Relaxed structures: amorphous SiO2/HfO2 with an oxide layer of 75% Gd and 25% Nd

Each slab has the added oxide between SiO2 below and HfO2 above. Learned potentials melted, quenched and relaxed it. DFT then relaxed only its middle, for up to 12 steps.

A slab (Gd6Hf24Nd2O108Si24), relaxed in r2SCAN:
164
Lattice="10.5 0 0 0 10.5 0 0 0 29" pbc="T T F"
O 3.771 7.743 5.078
O 9.585 5.311 5.182
O 9.465 2.635 5.305
O 9.933 0.17 5.356
O 1.26 6.575 5.355
O 5.697 9.625 5.359
O 1.648 9.165 5.456
O 7.476 1.032 5.719
O 9.752 8.157 5.735
O 6.062 6.858 5.85
Si 2.315 7.725 5.775
Si 10.224 6.617 5.92
Si 5.131 8.196 5.865
Si 9.016 1.282 6.073
O 4.958 1.707 6.056
Si 9.757 3.975 6.11
Si 0.182 9.459 6.072
Si 6.038 0.501 6.182
O 5.662 4.224 6.424
O 0.708 3.971 6.827
Si 4.71 3.021 6.994
O 3.136 3.356 7.022
Si 5.891 5.716 7.024
O 8.655 4.036 7.299
O 2.402 7.455 7.385
O 4.741 8.423 7.436
O 9.818 6.382 7.491
O 0.458 9.829 7.648
O 6.136 0.165 7.742
O 9.345 1.273 7.693
Si 1.774 3.389 7.892
O 4.539 5.926 7.915
O 7.151 5.95 8.012
Si 8.667 5.42 8.132
Si 3.788 7.325 8.192
O 1.317 1.88 8.323
Si 0.189 0.711 8.482
O 5.104 2.772 8.538
Si 5.688 10.366 9.224
O 1.758 4.11 9.342
O 4.045 10.337 9.405
O 9.014 5.325 9.702
O 3.425 7.76 9.71
O 6.214 8.904 9.695
Si 6 2.676 9.947
O 7.518 3.266 9.939
O 0.023 0.36 10.05
O 6.172 1.061 10.197
Si 3.492 9.219 10.421
Si 1.229 3.473 10.756
Si 8.647 4.144 10.772
O 10.131 3.389 10.91
O 1.829 1.933 11.046
O 2.149 9.726 11.146
O 5.182 3.309 11.19
Si 6.115 8.335 11.221
Si 1.04 0.466 11.323
O 5.938 6.813 11.555
O 4.58 9.007 11.66
O 2.095 4.293 11.859
O 7.346 9.101 11.918
O 8.092 4.575 12.198
Gd 3.704 2.368 12.561
O 0.549 0.441 12.811
Nd 6.023 5.046 12.993
O 9.535 8.117 13.134
Si 8.118 8.952 13.32
Si 2.078 5.034 13.355
O 0.7 5.906 13.373
O 3.39 6.009 13.431
Gd 3.414 8.21 13.574
O 3.742 0.484 13.73
O 4.869 3.355 14.005
O 8.205 10.426 14.025
Si 0.014 7.221 14.12
O 2.18 3.745 14.33
O 7.199 8.055 14.315
O 1.351 8.156 14.38
O 7.859 2.98 14.872
Nd 0.749 10.439 15.049
O 9.56 6.406 15.233
Si 4.185 0.136 15.285
O 4.285 9.03 15.305
O 6.723 5.605 15.383
Hf 7.735 1.141 15.545
Hf 8.396 4.727 15.52
O 5.494 1.026 15.8
O 9.778 8.916 15.807
Gd 3.752 3.106 15.852
O 2.856 0.774 16.094
O 9.641 1.137 16.113
Hf 8.06 8.287 16.099
O 7.259 9.912 16.864
O 4.125 4.782 17.079
O 8.309 4.7 17.462
O 7.728 1.741 17.729
Gd 5.942 5.934 17.663
O 0.718 4.74 17.821
O 7.996 7.28 17.863
O 4.374 7.392 17.945
O 0.926 10.093 17.857
O 0.996 2.082 17.977
O 4.288 2.116 17.95
O 0.682 7.365 18.008
O 4.288 10.062 18.042
Hf 9.815 0.865 18.132
Gd 2.551 6.077 18.053
Hf 5.944 0.705 18.175
Hf 2.603 0.702 18.332
Hf 9.743 5.961 18.391
O 5.914 4.482 19.254
O 9.372 9.725 19.272
Gd 7.827 3.341 19.398
Hf 0.891 3.439 19.478
Hf 4.336 8.583 19.5
Hf 0.813 8.676 19.478
O 6.272 9.748 19.507
Hf 4.33 3.342 19.557
O 2.672 4.469 19.581
Hf 7.781 8.449 19.603
O 9.693 4.602 19.82
O 2.542 9.758 19.757
O 5.983 1.888 19.913
O 9.703 1.958 19.851
O 2.613 1.95 19.986
O 6.127 7.243 19.966
O 2.58 7.3 19.959
O 9.571 7.266 20.014
O 0.843 3.12 21.614
O 4.348 3.119 21.608
O 7.847 3.12 21.611
O 0.848 8.371 21.625
O 4.35 8.372 21.625
O 7.851 8.374 21.626
O 0.847 0.593 21.812
O 4.348 0.592 21.811
O 7.848 0.593 21.819
O 0.849 5.845 21.812
O 4.349 5.845 21.808
O 7.848 5.848 21.813
Hf 2.597 1.709 22.095
Hf 6.097 1.708 22.096
Hf 9.597 1.711 22.1
Hf 2.599 6.962 22.105
Hf 6.098 6.963 22.105
Hf 9.599 6.963 22.107
Hf 0.847 4.373 23.198
Hf 4.348 4.372 23.193
Hf 7.846 4.372 23.197
Hf 0.847 9.627 23.207
Hf 4.347 9.626 23.208
Hf 7.848 9.625 23.211
O 2.597 0.276 23.629
O 6.094 0.274 23.632
O 9.598 0.275 23.633
O 2.599 3.08 23.564
O 6.096 3.078 23.565
O 9.594 3.08 23.572
O 2.599 5.521 23.626
O 6.095 5.519 23.626
O 9.597 5.521 23.626
O 2.597 8.333 23.578
O 6.099 8.33 23.58
O 9.6 8.332 23.582

A slab (Gd6Hf24Nd2O108Si24), relaxed in r2SCAN:
164
Lattice="10.5 0 0 0 10.5 0 0 0 29" pbc="T T F"
O 0.125 0.099 5.067
O 0.422 7.996 5.124
O 2.744 9.601 5.274
O 8.546 9.056 5.37
O 8.246 1.367 5.491
Si 1.164 9.407 5.532
O 8.871 6.288 5.634
O 7.656 3.997 5.675
Si 9.131 0.048 5.773
Si 9.46 7.758 5.854
O 4.395 0.877 6.223
O 6.388 6.367 6.211
O 4.925 8.612 6.288
Si 7.702 5.45 6.41
Si 7.792 2.586 6.481
Si 3.871 9.848 6.458
O 3.899 6.18 6.931
O 3.931 3.467 7.035
Si 5.206 7.167 6.971
O 6.352 2.299 7.134
O 1.158 9.436 7.144
Si 4.771 2.083 7.267
O 9.299 10.493 7.403
O 9.624 7.905 7.49
O 8.867 2.793 7.692
Si 3.706 4.853 7.867
O 7.91 5.144 8.015
Si 10.282 9.322 7.95
O 3.472 9.816 8.046
O 5.641 7.363 8.536
O 2.251 5.004 8.565
O 4.45 1.598 8.78
Si 8.786 3.986 8.803
O 4.877 4.529 9.002
Si 3.64 0.294 9.31
O 0.054 9.511 9.524
O 2.143 0.7 9.766
O 7.432 3.615 9.816
O 9.985 4.092 9.848
Si 2.416 5.906 10.021
O 10.183 1.506 10.134
O 3.76 6.813 10.088
Si 5.38 7.118 10.109
Si 5.962 4.251 10.176
Si 0.702 0.266 10.333
O 1.109 6.847 10.281
O 4.475 9.981 10.405
O 6.272 5.793 10.641
Si 10.143 2.868 10.968
O 6.009 8.172 11.092
O 2.558 4.953 11.321
O 9.201 7.368 11.509
O 5.383 3.629 11.56
Si 0.245 7.001 11.667
O 1.003 3.012 11.779
O 4.295 1.364 11.923
O 0.847 10.389 11.888
Si 4.526 10.246 12.03
O 8.506 0.407 12.132
O 8.951 3.007 12.073
O 0.189 5.482 12.346
Gd 7.604 8.957 12.294
Si 1.494 4.418 12.425
Nd 7.943 5.53 12.568
O 3.241 9.405 12.558
Si 5.156 2.476 12.721
O 1.065 7.939 12.768
Si 1.689 9.495 12.93
Si 8.307 1.741 12.955
O 6.722 2.126 13.101
O 5.747 10.047 13.066
O 7.604 7.348 13.799
O 1.93 4.264 13.908
O 4.5 2.465 14.194
O 8.8 1.594 14.492
O 8.265 4.39 14.459
O 5.609 4.877 14.521
O 1.514 9.915 14.463
O 9.653 9.035 15.244
Nd 6.232 0.925 15.289
Gd 3.582 4.286 15.366
Si 6.912 4.526 15.394
Gd 1.044 7.712 15.351
O 9.883 6.39 15.506
Gd 10.394 0.582 15.675
Hf 8.254 7.721 15.683
Gd 10.159 4.264 15.912
O 2.349 6.051 15.87
O 1.164 2.515 16.081
O 6.826 3.036 16.124
O 7.084 9.42 16.071
O 7.234 5.882 16.289
O 0.776 8.076 17.637
O 5.968 0.894 17.697
O 3.382 3.992 17.692
O 0.659 0.577 17.796
O 8.519 0.883 17.802
O 8.675 4.177 17.835
O 8.541 7.792 17.817
O 3.167 0.778 17.928
O 0.742 4.307 17.878
Hf 1.861 2.49 18.028
O 6.087 7.801 18.04
O 3.337 8.075 17.992
O 6.067 4.36 18.116
Gd 2.065 6.121 18.072
Hf 7.127 9.603 18.147
Hf 7.179 2.616 18.232
Hf 7.121 6.077 18.372
Hf 2.001 9.581 18.419
Hf 9.797 0.781 19.422
Hf 4.558 0.878 19.425
Hf 9.873 7.838 19.396
O 0.458 2.478 19.52
Hf 4.556 4.281 19.465
Hf 9.904 4.321 19.451
Hf 4.649 7.848 19.483
O 0.397 6.153 19.583
O 5.698 9.681 19.595
O 5.733 2.512 19.678
O 5.695 6.079 19.796
O 0.49 9.531 19.78
O 8.438 9.572 19.798
O 8.451 2.547 19.884
O 3.181 2.579 19.866
O 3.275 5.99 19.885
O 8.455 6.034 19.886
O 3.226 9.63 19.991
O 4.355 0.809 21.549
O 9.608 0.81 21.561
O 4.356 4.316 21.554
O 9.607 4.313 21.562
O 4.355 7.809 21.551
O 9.608 7.807 21.561
O 1.828 0.809 21.747
O 1.826 4.313 21.742
O 1.825 7.806 21.747
O 7.08 0.81 21.751
O 7.081 4.311 21.751
O 7.079 7.811 21.754
Hf 2.945 2.562 22.029
Hf 8.198 2.56 22.042
Hf 2.946 6.06 22.034
Hf 8.197 6.062 22.045
Hf 2.943 9.558 22.031
Hf 8.195 9.56 22.043
Hf 0.363 0.808 23.142
Hf 5.606 0.809 23.136
Hf 0.363 4.309 23.143
Hf 5.609 4.31 23.139
Hf 0.361 7.807 23.145
Hf 5.605 7.81 23.14
O 4.313 2.561 23.503
O 9.567 2.56 23.516
O 4.311 6.069 23.512
O 9.565 6.066 23.522
O 4.312 9.561 23.504
O 9.568 9.562 23.515
O 1.51 2.562 23.558
O 6.754 2.56 23.563
O 1.51 6.055 23.565
O 6.753 6.058 23.567
O 1.511 9.557 23.564
O 6.754 9.56 23.567

A slab (Gd6Hf24Nd2O108Si24), relaxed in r2SCAN:
164
Lattice="10.5 0 0 0 10.5 0 0 0 29" pbc="T T F"
O 7.008 1.477 5.191
O 7.602 4.289 5.224
O 7.91 9.407 5.277
O 3.692 1.853 5.392
O 8.846 6.849 5.45
O 3.615 4.779 5.492
O 2.352 7.379 5.567
O 5.194 10.15 5.596
O 0.074 8.82 5.8
Si 6.789 10.482 5.836
O 2.514 9.981 5.894
Si 7.038 2.917 5.961
Si 9.007 8.393 6.003
Si 3.836 0.393 6.146
Si 3.943 3.288 6.146
Si 7.943 5.652 6.097
Si 2.973 6.073 6.315
Si 1.629 8.667 6.288
O 6.534 6.389 6.409
O 5.534 3.272 6.502
O 8.116 2.613 7.127
O 1.665 5.462 7.066
O 4.109 6.675 7.321
O 2.869 3.189 7.376
O 8.678 5.124 7.461
O 6.96 10.434 7.457
O 8.649 8.45 7.601
O 0.127 3.354 7.68
Si 5.672 6.67 7.74
O 3.984 0.674 7.751
Si 1.584 4.051 7.844
O 1.655 8.47 7.914
Si 9.042 3.619 7.975
O 6.181 8.06 8.436
Si 7.398 9.168 8.377
O 5.913 5.393 8.709
Si 3.93 0.796 9.328
Si 1.468 9.341 9.305
O 8.689 3.246 9.519
O 1.696 4.108 9.451
O 2.455 0.102 9.622
O 0.014 10.055 9.56
O 7.894 9.561 9.864
O 3.843 2.238 9.955
O 9.7 7.751 10.107
Si 6.457 5.372 10.24
O 5.037 10.438 10.211
O 7.962 5.921 10.326
O 1.797 8.326 10.505
Si 9.396 9.296 10.489
Si 7.768 2.891 10.835
O 6.453 3.879 10.794
Si 1.575 4.899 10.828
O 2.875 5.877 10.816
O 7.073 1.427 10.895
O 0.091 5.513 10.931
Si 9.319 6.483 11
O 5.551 6.359 11.201
Si 5.811 0.609 11.506
Nd 2.531 1.858 11.739
Si 4.03 6.34 11.837
Si 2.235 8.422 12.046
O 1.674 3.943 12.13
O 9.489 9.499 12.084
O 8.615 3.111 12.166
O 3.784 7.927 12.151
O 4.756 1.479 12.432
O 8.973 6.922 12.511
O 2.103 9.989 12.552
O 6.288 10.052 12.681
O 1.298 7.492 12.965
Gd 6.92 7.92 13.089
O 4 5.451 13.161
Hf 10.052 8.326 13.8
O 7.027 5.456 13.933
O 2.142 1.572 14.046
Gd 8.041 3.476 14.187
Nd 1.004 4.976 14.23
Si 1.951 10.498 14.179
Gd 5.266 0.719 14.521
O 5.301 7.666 14.629
Hf 5.279 5.666 14.74
O 8.265 8.363 14.709
O 0.614 9.808 14.764
O 3.307 9.867 14.844
O 10.321 6.718 15.023
O 9.989 3.568 15.083
O 6.484 2.342 15.342
O 4.251 4.02 15.588
O 3.395 6.43 15.883
Hf 3.969 8.449 16.113
O 5.462 9.87 16.349
O 1.737 4.42 16.41
Gd 8.651 6.8 16.42
Si 3.233 4.923 16.473
O 6.234 5.717 16.565
Gd 0.165 2.996 17.295
Gd 5.65 3.101 17.393
O 2.349 8.811 17.372
O 1.65 1.198 17.63
O 9.231 4.832 17.571
O 9.607 0.978 17.749
O 9.745 8.415 17.707
O 4.29 1.375 17.877
O 3.962 4.872 17.938
O 4.745 8.09 18.02
Hf 0.675 10.008 17.977
Hf 5.628 10.343 18.302
O 6.819 1.535 18.399
Hf 5.694 6.236 18.427
O 7.506 6.958 18.592
O 6.586 4.494 18.99
O 1.636 3.248 19.168
O 7.327 9.721 19.201
Hf 2.873 1.478 19.307
O 1.977 6.593 19.291
Hf 8.485 1.081 19.356
Hf 8.504 4.851 19.386
Hf 3.046 8.259 19.357
Hf 8.758 8.284 19.452
Hf 2.769 4.79 19.619
O 1.865 9.984 19.577
O 9.266 2.991 19.762
O 4.398 10.042 19.867
O 9.787 10.025 19.913
O 4.097 3.065 19.959
O 4.425 6.483 19.996
O 9.569 6.481 20.012
O 3.125 1.281 21.575
O 8.375 1.263 21.575
O 3.126 4.774 21.568
O 8.375 4.764 21.569
O 3.125 8.283 21.572
O 8.375 8.267 21.573
O 0.404 1.274 21.77
O 5.655 1.272 21.768
O 0.404 4.771 21.77
O 5.654 4.771 21.764
O 0.402 8.276 21.772
O 5.654 8.275 21.766
Hf 4.543 6.523 22.05
Hf 4.539 3.022 22.053
Hf 9.79 3.021 22.056
Hf 9.792 6.521 22.055
Hf 4.538 10.024 22.057
Hf 9.788 10.023 22.059
Hf 1.875 1.276 23.162
Hf 7.124 1.267 23.159
Hf 1.88 4.774 23.157
Hf 7.127 4.766 23.154
Hf 1.877 8.277 23.159
Hf 7.125 8.267 23.157
O 3.173 3.03 23.53
O 8.419 3.015 23.527
O 3.176 6.527 23.523
O 8.424 6.511 23.527
O 3.171 10.028 23.532
O 8.419 10.012 23.533
O 0.729 3.026 23.587
O 5.978 3.02 23.581
O 0.735 6.526 23.581
O 5.982 6.52 23.578
O 0.728 10.028 23.588
O 5.977 10.02 23.585

A slab (Gd6Hf24Nd2O108Si24), relaxed in r2SCAN:
164
Lattice="10.5 0 0 0 10.5 0 0 0 29" pbc="T T F"
O 0.666 5.363 5.024
O 9.705 2.914 5.106
O 2.442 7.147 5.394
O 10.183 0.298 5.533
O 4.953 0.424 5.465
O 7.594 1.298 5.544
O 0.193 8.203 5.63
O 2.316 9.972 5.631
Si 10.303 4.247 5.84
Si 0.956 6.766 5.847
Si 9.18 1.547 5.883
O 4.221 5.457 5.872
O 5.508 2.968 6
Si 6.073 1.426 6.147
O 6.653 5.391 6.137
O 4.506 8.368 6.092
Si 0.749 9.684 6.096
Si 3.874 9.891 6.167
O 9.153 5.271 6.298
Si 3.725 6.947 6.33
Si 5.353 4.503 6.517
Si 7.882 5.614 7.143
O 0.578 3.699 7.161
O 0.909 6.389 7.447
O 9.308 1.839 7.481
O 6.154 0.969 7.712
O 0.769 9.697 7.729
O 3.804 10.355 7.731
O 7.91 7.113 7.793
O 3.369 6.848 7.926
O 5.13 4.514 8.138
Si 10.492 2.656 8.256
O 7.689 4.542 8.364
O 1.204 1.643 8.634
Si 2.011 6.292 8.632
Si 4.909 0.551 8.681
Si 0.959 0.081 9.069
Si 6.299 4.64 9.283
O 2.095 4.788 9.262
O 4.071 1.757 9.398
Si 8.091 6.888 9.423
O 9.897 3.334 9.567
O 6.661 6.188 9.949
O 1.661 7.261 9.905
O 10.159 10.216 9.929
O 9.298 5.911 9.954
O 5.54 10.318 9.992
O 2.182 0.068 10.122
O 8.293 8.296 10.146
O 6.064 3.607 10.419
Si 3.051 1.402 10.601
Si 9.622 4.47 10.681
Si 8.989 9.617 10.832
Si 2.079 4.418 10.854
O 7.908 0.283 10.981
O 2.492 2.874 11.083
Si 6.352 10.456 11.448
O 0.565 4.577 11.485
Si 2.195 7.174 11.453
O 2.863 5.664 11.587
O 3.197 8.402 11.729
O 8.612 4.024 11.827
O 3.604 0.693 11.951
O 6.33 9.016 12.119
O 9.52 9.106 12.279
Gd 6.893 7.018 12.415
Gd 6.568 3.269 12.476
O 6.066 1.119 12.556
O 1.018 7.278 12.557
Si 3.153 9.766 12.642
O 5.602 5.361 12.926
O 9.049 6.612 12.963
Si 10.097 7.83 13.121
O 1.642 10.067 13.208
O 4.175 9.567 13.847
Nd 9.808 4.524 14.064
O 7.695 4.293 14.398
O 5.264 3.228 14.516
O 6.598 7.279 14.624
O 10.161 8.224 14.691
Gd 4.806 1.1 14.823
Hf 5.984 5.04 14.842
Si 1.573 10.415 14.823
O 0.052 0.332 15.248
O 2.664 1.034 15.249
Gd 7.968 9.017 15.496
Nd 4.488 8.02 15.58
O 2.136 9.062 15.583
O 5.975 9.922 15.757
O 10.08 5.878 15.877
O 9.81 3.236 16.023
O 2.588 6.49 16.054
Hf 0.918 7.466 16.275
O 5.47 5.867 16.631
O 8.024 0.534 16.78
Hf 9.842 1.427 16.785
O 4.707 1.103 17.515
O 1.135 1.342 17.649
Hf 9.77 4.803 17.586
O 7.594 8.618 17.575
O 4.6 8.896 17.735
O 7.898 3.713 17.788
Gd 2.851 5.047 17.846
O 1.027 8.861 17.771
Gd 2.735 10.449 17.806
Hf 6.315 10.363 17.843
O 1.027 3.869 17.893
O 4.719 3.837 17.986
O 0.579 6.395 18.128
Hf 6.41 5.06 18.267
O 8.318 6.095 18.407
O 9.598 1.528 18.893
O 2.986 6.707 19.212
O 6.49 1.356 19.274
Hf 4.598 2.4 19.338
Hf 1.13 2.524 19.36
O 6.041 6.638 19.429
Hf 1.126 7.828 19.427
Hf 7.91 7.803 19.359
O 2.876 1.375 19.504
Hf 8.084 2.612 19.489
Hf 4.498 7.936 19.489
O 6.302 9.193 19.805
O 2.774 3.826 19.881
O 6.322 3.868 19.944
O 9.768 3.898 19.876
O 9.733 8.588 19.857
O 2.763 9.136 19.879
O 1.024 2.665 21.539
O 4.527 2.662 21.534
O 8.026 2.666 21.533
O 1.033 7.916 21.521
O 4.527 7.914 21.532
O 8.026 7.916 21.524
O 1.032 5.19 21.723
O 4.53 5.19 21.724
O 8.03 5.194 21.722
O 1.031 10.445 21.718
O 4.532 10.441 21.73
O 8.029 10.444 21.725
Hf 2.781 4.075 22.017
Hf 6.28 4.076 22.013
Hf 9.779 4.078 22.018
Hf 2.779 9.327 22.009
Hf 6.28 9.328 22.015
Hf 9.78 9.331 22.003
Hf 1.029 1.41 23.119
Hf 4.531 1.413 23.119
Hf 8.03 1.415 23.117
Hf 1.033 6.667 23.107
Hf 4.531 6.661 23.114
Hf 8.031 6.666 23.11
O 2.776 0.265 23.538
O 6.283 0.265 23.546
O 9.782 0.267 23.535
O 2.779 2.707 23.493
O 6.278 2.707 23.488
O 9.773 2.711 23.495
O 2.782 5.517 23.539
O 6.281 5.515 23.538
O 9.782 5.521 23.537
O 2.774 7.959 23.484
O 6.283 7.956 23.487
O 9.781 7.962 23.474

A slab (Gd6Hf24Nd2O108Si24), relaxed in r2SCAN:
164
Lattice="10.5 0 0 0 10.5 0 0 0 30" pbc="T T F"
O 9.567 7.525 5.447
O 6.724 8.22 5.426
O 1.742 6.793 5.903
O 4.538 7.1 5.947
Si 8.147 7.855 6.215
Si 0.199 6.823 6.425
Si 5.357 8.448 6.364
O 7.968 3.675 6.596
O 10.166 5.298 6.675
Si 3.17 6.574 6.675
O 4.016 9.436 6.706
O 6.979 1.038 6.888
O 5.403 3.307 6.876
O 3.407 5.007 6.927
O 8.493 9.266 6.997
O 7.877 6.436 7.06
Si 6.842 2.643 7.224
Si 8.683 5.002 7.281
O 6.141 8.973 7.721
Si 7.304 10.127 7.709
Si 4.506 4.257 7.842
O 0.11 7.643 7.827
O 3.148 7.397 8.08
Si 3.329 9.028 8.154
O 1.824 9.548 8.404
O 6.963 2.756 8.834
O 5.345 5.358 8.756
O 3.683 3.305 8.853
O 8.854 4.557 8.854
Si 0.592 8.653 8.991
O 7.638 0.006 9.235
O 9.391 1.949 9.481
O 4.172 9.455 9.47
O 10.077 9.801 9.474
Si 8.343 3.192 9.608
Si 5.367 5.773 10.335
O 1.033 7.771 10.26
Si 9.691 0.583 10.391
Si 3.434 3.544 10.466
O 4.509 7.106 10.573
Si 7.024 10.444 10.739
O 1.958 4.12 10.79
Si 4.643 8.675 10.808
O 6.023 1.159 11.001
O 4.58 4.559 11.035
O 6.814 6.071 10.986
O 6.208 9.086 11.064
O 8.087 3.404 11.183
O 3.691 2.196 11.323
O 9.119 7.332 11.307
O 8.459 0.19 11.446
O 0.398 0.694 11.489
Si 0.223 7.427 11.601
Si 5.022 1.756 12.117
Si 7.855 6.644 12.112
O 3.683 8.995 12.069
Si 1.288 4.501 12.243
O 0.801 6.076 12.222
O 10.418 3.612 12.392
Si 8.839 3.818 12.566
O 0.371 8.689 12.653
O 8.498 5.35 12.871
Si 0.527 10.362 12.884
O 5.793 2.86 12.983
O 4.639 0.614 13.193
O 2.041 0.095 13.42
O 2.286 4.285 13.445
O 7.376 7.525 13.365
Si 3.524 9.954 13.361
O 8.248 3.045 13.881
O 9.922 0.086 14.016
Si 6.647 2.824 14.36
Gd 9.3 8.399 14.595
O 3.879 9.35 14.798
O 6.876 1.369 15.065
O 6.03 4.052 15.252
Gd 5.956 6.475 15.333
Gd 2.101 4.885 15.506
O 0.742 2.444 15.588
O 3.786 6.432 15.635
O 0.721 7.268 15.553
O 6.441 8.628 15.651
Nd 9.229 1.522 15.858
O 4.532 1.772 15.928
Hf 5.471 10.423 15.941
O 8.494 6.996 16.168
Gd 2.37 1.418 16.442
O 9.085 9.581 16.442
Gd 2.83 8.238 16.602
O 1.27 9.933 16.679
O 0.383 4.828 16.998
Hf 5.165 3.234 17.115
O 3.163 3.739 17.122
Hf 10.251 6.637 17.167
O 4.078 9.977 17.304
O 7.259 3.285 17.4
Hf 7.565 8.48 17.386
O 6.032 6.693 17.595
O 6.668 10.257 17.554
Hf 0.105 10.069 18.225
O 9.176 0.95 18.254
O 1.626 6.875 18.25
O 1.326 1.526 18.402
O 5.094 1.851 18.632
O 8.847 5.899 18.576
O 9.575 8.307 18.623
Nd 1.243 4.237 19.034
Hf 7.713 4.277 18.986
O 5.385 4.474 19.033
Gd 5.363 10.029 19.344
O 4.057 8.092 19.357
O 9.504 3.422 19.511
Hf 5.393 6.561 19.513
O 7 8.169 19.453
O 1.611 9.43 19.555
Hf 8.667 1.616 20.085
O 2.922 2.966 20.098
Hf 8.785 7.13 20.112
Hf 2.187 7.505 20.056
Hf 1.973 1.104 20.177
Hf 4.966 2.832 20.284
O 7.066 2.968 20.35
O 7.163 5.835 20.52
O 3.506 5.928 20.503
O 0.205 6.244 20.52
O 7.142 0.389 20.59
O 3.8 0.524 20.633
O 10.482 0.671 20.592
O 1.838 1.853 22.202
O 5.349 1.854 22.2
O 8.843 1.859 22.2
O 1.846 7.102 22.195
O 5.341 7.104 22.197
O 8.842 7.107 22.194
O 1.844 4.573 22.391
O 5.343 4.575 22.387
O 8.843 4.58 22.395
O 1.841 9.825 22.392
O 5.342 9.826 22.396
O 8.842 9.83 22.391
Hf 0.092 0.445 22.683
Hf 3.592 0.439 22.683
Hf 7.092 0.445 22.684
Hf 0.094 5.691 22.677
Hf 3.593 5.691 22.678
Hf 7.092 5.693 22.677
Hf 1.842 3.106 23.785
Hf 5.343 3.107 23.782
Hf 8.842 3.107 23.786
Hf 1.841 8.352 23.78
Hf 5.341 8.354 23.783
Hf 8.841 8.357 23.779
O 0.094 7.061 24.149
O 0.09 1.811 24.16
O 3.594 1.81 24.152
O 7.096 1.812 24.16
O 0.093 4.254 24.209
O 3.593 4.252 24.208
O 7.09 4.255 24.206
O 3.592 7.058 24.153
O 7.091 7.061 24.152
O 0.09 9.502 24.208
O 3.589 9.501 24.211
O 7.092 9.503 24.209

A slab (Gd6Hf24Nd2O108Si24), relaxed in r2SCAN:
164
Lattice="10.5 0 0 0 10.5 0 0 0 30" pbc="T T F"
O 8.241 4.316 5.465
O 5.349 4.508 5.598
O 0.232 5.026 5.584
O 10.277 2.437 5.987
O 2.716 5.594 5.998
O 0.695 7.567 6.055
Si 9.689 3.949 6.171
O 0.072 10.287 6.233
Si 6.854 4.629 6.28
O 8.18 1.117 6.427
Si 1.188 6.043 6.402
O 2.595 9.152 6.414
Si 3.985 4.705 6.524
O 5.634 1.477 6.647
Si 0.996 9.025 6.721
Si 9.772 1.103 6.785
O 3.477 3.138 6.762
O 6.851 6.189 6.79
O 5.046 8.304 7.226
Si 7.044 1.832 7.342
O 6.988 3.467 7.431
Si 4.295 1.884 7.459
Si 3.743 9.258 7.563
Si 5.669 6.847 7.729
O 3.729 0.395 7.776
O 9.613 4.097 7.798
O 4.532 5.652 7.774
O 0.929 5.877 8.013
O 0.747 9.041 8.332
O 9.845 1.242 8.436
O 7.288 1.22 8.838
O 4.702 2.615 8.844
Si 10.188 5.199 8.836
O 3.22 8.6 8.956
O 8.946 6.193 9.121
O 6.398 7.083 9.154
Si 8.728 1.103 9.626
Si 1.755 8.496 9.584
Gd 8.348 8.165 9.696
O 3.238 4.623 9.994
Si 3.928 3.144 10.213
O 1.821 6.974 10.167
O 10.491 4.449 10.263
O 8.793 10.191 10.31
O 8.859 2.391 10.63
O 2.717 2.151 10.684
Nd 6.287 5.276 10.743
O 1.512 9.525 10.762
Si 2.938 5.991 10.885
O 4.446 6.593 11.177
O 5.142 3.293 11.275
Si 9.756 3.509 11.376
O 8.934 7.488 11.578
Si 1.98 2.159 12.162
O 0.502 2.886 12.222
O 2.402 5.744 12.365
Si 1.614 9.581 12.4
O 8.786 4.281 12.462
O 1.94 0.652 12.706
O 0.088 9.309 12.85
O 6.479 5.441 12.924
Si 9.323 8.306 12.902
O 2.759 8.661 13.012
O 2.887 3.026 13.149
O 8.013 9.142 13.323
Nd 4.942 1.985 13.539
Gd 4.23 7.136 13.46
Si 7.575 4.478 13.648
O 5.75 10.418 13.898
O 6.952 2.998 13.999
O 9.799 7.212 14.04
Gd 1.547 4.722 14.086
Si 6.806 9.327 14.39
O 6.098 7.866 14.667
O 3.305 5.919 15.027
O 7.941 5.008 15.138
Si 10.428 7.416 15.524
O 1.498 3.236 15.6
O 4.604 2.785 15.681
O 0.827 6.085 15.814
O 0.917 8.676 15.761
O 7.648 9.725 15.765
O 2.703 0.706 16.21
Gd 6.685 3.098 16.302
Gd 7.185 6.744 16.45
O 9.247 7.565 16.59
Hf 2.836 2.627 16.734
Hf 2.596 6.325 16.863
O 3.455 8.177 17.006
Hf 2.059 9.658 17.033
O 6.572 1.109 17.217
Si 7.069 10.095 17.24
O 5.985 4.977 17.32
O 6.098 8.78 17.517
O 3.075 4.538 17.649
O 1.343 6.921 18.406
O 1.428 2.428 18.484
O 8.194 9.982 18.511
O 0.5 10.094 18.464
O 8.827 2.755 18.618
O 8.072 6.657 18.609
O 4.417 2.562 18.713
Hf 4.742 4.675 18.849
Gd 9.853 8.016 18.752
O 3.054 9.932 18.814
Hf 4.574 8.55 18.88
O 3.969 6.555 18.952
Hf 10.238 1.389 19.064
O 5.442 10.379 19.478
Si 4.946 1.412 19.766
O 6.402 4.684 20.03
O 6.189 8.127 20.216
Hf 2.141 3.126 20.317
Hf 7.859 3.177 20.3
Hf 2.164 6.523 20.256
O 6.34 1.839 20.44
O 1.154 4.792 20.366
Hf 7.4 6.452 20.377
Hf 7.319 9.906 20.377
Hf 1.925 9.882 20.455
O 0.921 8.193 20.551
O 8.87 1.208 20.722
O 1.01 1.288 20.651
O 3.648 4.604 20.687
O 3.664 1.345 20.789
O 8.666 8.349 20.75
O 3.481 8.368 20.773
O 8.789 4.878 20.862
O 7.681 3.047 22.432
O 2.431 3.054 22.432
O 2.43 6.549 22.431
O 7.68 6.551 22.431
O 2.429 10.047 22.43
O 7.679 10.05 22.433
O 4.959 3.049 22.63
O 10.21 3.048 22.628
O 10.208 6.544 22.628
O 4.959 6.55 22.627
O 4.96 10.049 22.628
O 10.206 10.047 22.628
Hf 3.847 1.298 22.912
Hf 9.095 1.299 22.914
Hf 3.845 4.799 22.915
Hf 9.095 4.796 22.915
Hf 3.845 8.3 22.914
Hf 9.094 8.296 22.914
Hf 1.183 3.048 24.018
Hf 6.433 3.048 24.018
Hf 1.182 6.545 24.018
Hf 6.431 6.549 24.017
Hf 1.181 10.046 24.015
Hf 6.433 10.048 24.019
O 0.038 1.298 24.441
O 2.479 1.3 24.383
O 5.287 1.298 24.443
O 7.73 1.302 24.39
O 0.036 4.796 24.444
O 2.479 4.801 24.39
O 5.286 4.8 24.442
O 7.727 4.799 24.387
O 0.038 8.296 24.438
O 2.48 8.298 24.388
O 5.288 8.301 24.441
O 7.73 8.299 24.39
